Relaxed point defects in Ti2N (I41/amd)

Each is one defect in a periodic cell, named by the atoms that it adds and removes. Nearby atoms may have rearranged, and its site needn't be the most stable one. Unless it was free, the lattice is the bulk crystal's, which may come from another functional.

Cu in place of one Ti atom (CuN24Ti47), relaxed in r2SCAN:
72
Lattice="6.1914 6.1914 4.4282 6.1914 -6.1914 -4.4282 -4.1276 4.1276 -8.8564" pbc="T T T"
Cu 2.067 -1.025 -11.756
Ti 2.065 1.036 -10.119
N -0.001 1.033 -9.969
N 4.13 1.032 -9.968
Ti 4.165 -1.028 -9.785
Ti 4.108 -3.104 -7.935
Ti -0.027 1.036 -7.919
Ti 4.165 1.035 -7.917
Ti 0.022 5.161 -7.925
Ti 4.105 5.163 -7.927
N -0.011 3.099 -7.761
N 4.14 3.1 -7.761
N 4.133 -1.036 -7.748
N 8.254 3.109 -7.747
Ti 6.193 -1.083 -7.582
Ti 2.066 -1.02 -7.585
Ti 2.065 3.078 -7.599
Ti -2.087 3.174 -7.599
Ti 6.213 3.183 -7.596
Ti 4.139 -1.052 -5.706
Ti -0.003 3.084 -5.715
Ti 4.133 3.101 -5.716
Ti 8.253 3.107 -5.708
Ti 0.007 7.243 -5.709
Ti 4.12 7.238 -5.707
N -2.07 3.101 -5.555
N 2.065 3.095 -5.557
N 6.198 3.102 -5.551
N 6.191 -1.066 -5.525
N 2.071 -1.035 -5.542
N 2.063 7.252 -5.528
Ti 2.09 1.028 -5.387
Ti 6.205 1.023 -5.391
Ti 2.058 5.168 -5.386
Ti 6.16 5.166 -5.355
Ti 6.183 -3.15 -5.326
Ti 2.106 -1.03 -3.497
Ti 6.191 -1.013 -3.48
Ti 2.073 3.091 -3.514
Ti 6.201 3.094 -3.501
Ti 2.053 7.201 -3.479
N 6.191 -3.105 -3.307
N 2.062 1.031 -3.333
N 6.192 1.036 -3.333
N 10.319 1.029 -3.338
N 2.059 5.148 -3.332
N 6.191 5.16 -3.317
Ti 4.148 -3.175 -3.158
Ti 8.235 -3.172 -3.159
Ti -0.001 1.022 -3.234
Ti 8.251 1.044 -3.161
Ti 4.132 1.054 -3.163
Ti 4.124 5.136 -3.162
Ti 2.042 1.037 -1.276
Ti 6.191 1.045 -1.284
Ti 10.339 1.032 -1.276
Ti 2.053 5.118 -1.279
Ti 6.19 5.156 -1.274
N -0.001 1.031 -1.231
N 4.131 1.035 -1.114
N 8.251 1.036 -1.113
N 4.121 5.152 -1.116
Ti 4.122 -1.029 -0.954
Ti 8.259 -1.029 -0.954
Ti 4.089 7.218 -0.968
Ti 4.118 3.093 -0.94
Ti 8.272 3.097 -0.943
Ti 4.085 5.16 0.928
N 4.119 3.097 1.104
N 8.264 3.099 1.105
Ti 6.192 3.141 1.268
Ti 6.193 5.205 3.519

Cu in place of one N atom (CuN23Ti48), relaxed in r2SCAN:
72
Lattice="6.1914 6.1914 4.4282 6.1914 -6.1914 -4.4282 -4.1276 4.1276 -8.8564" pbc="T T T"
Ti 2.053 -1.211 -12.372
N -0.008 1.048 -9.947
N 4.146 1.043 -9.945
Ti 4.073 -1.021 -9.807
Ti 2.066 1.095 -9.838
Ti 4.128 -3.099 -7.912
Ti -0.053 1.047 -7.883
Ti 4.166 1.045 -7.878
Ti 0.03 5.157 -7.91
Ti 4.114 5.157 -7.92
N 4.121 -1.031 -7.755
N 8.26 3 -7.763
N -0.004 3.111 -7.736
N 4.136 3.113 -7.741
Ti 2.065 -0.987 -7.586
Ti 6.19 -1.008 -7.616
Ti -2.058 3.081 -7.581
Ti 2.064 3.093 -7.589
Ti 6.193 3.071 -7.589
Ti 6.158 -3.1 -5.663
Ti 4.128 -1.041 -5.701
Ti -0.005 3.102 -5.689
Ti 4.134 3.135 -5.697
Ti 8.262 3.067 -5.705
Ti 0.028 7.194 -5.66
Ti 4.119 7.184 -5.67
N 6.19 -1.016 -5.55
N 2.066 -1.025 -5.534
N -2.063 3.098 -5.532
N 2.066 3.09 -5.534
N 6.197 3.119 -5.537
N 2.076 7.194 -5.524
Ti 2.087 1.037 -5.374
Ti 6.184 1.061 -5.402
Ti 2.064 5.137 -5.363
Ti 6.258 5.179 -5.377
Ti 2.063 -1.023 -3.481
Ti 6.161 -0.867 -3.513
Ti 2.042 3.084 -3.481
Ti 6.217 3.129 -3.493
Ti 2.091 7.184 -3.477
Cu 6.219 -3.114 -3.329
N 2.072 1.029 -3.323
N 10.313 1.029 -3.331
N 6.191 1.12 -3.334
N 2.075 5.136 -3.314
N 6.194 5.176 -3.317
Ti 0.001 0.981 -3.191
Ti 8.259 1.046 -3.161
Ti 4.124 1.081 -3.153
Ti 4.135 5.128 -3.156
Ti 3.982 -3.079 -3.127
Ti 8.434 -3.069 -3.124
Ti 6.195 1.038 -1.274
Ti 10.32 1.033 -1.277
Ti 2.061 1.079 -1.265
Ti 2.061 5.112 -1.261
Ti 6.198 5.189 -1.265
N -0.002 1.005 -1.126
N 4.13 1.044 -1.103
N 8.257 1.041 -1.111
N 4.132 5.156 -1.108
Ti 4.118 7.216 -0.951
Ti 4.106 -1.016 -0.938
Ti 8.269 -1.024 -0.94
Ti 4.177 3.101 -0.935
Ti 8.232 3.105 -0.946
Ti 4.156 5.165 0.945
N 4.213 3.094 1.126
N 8.198 3.094 1.117
Ti 6.205 3.091 1.293
Ti 6.211 5.123 3.465
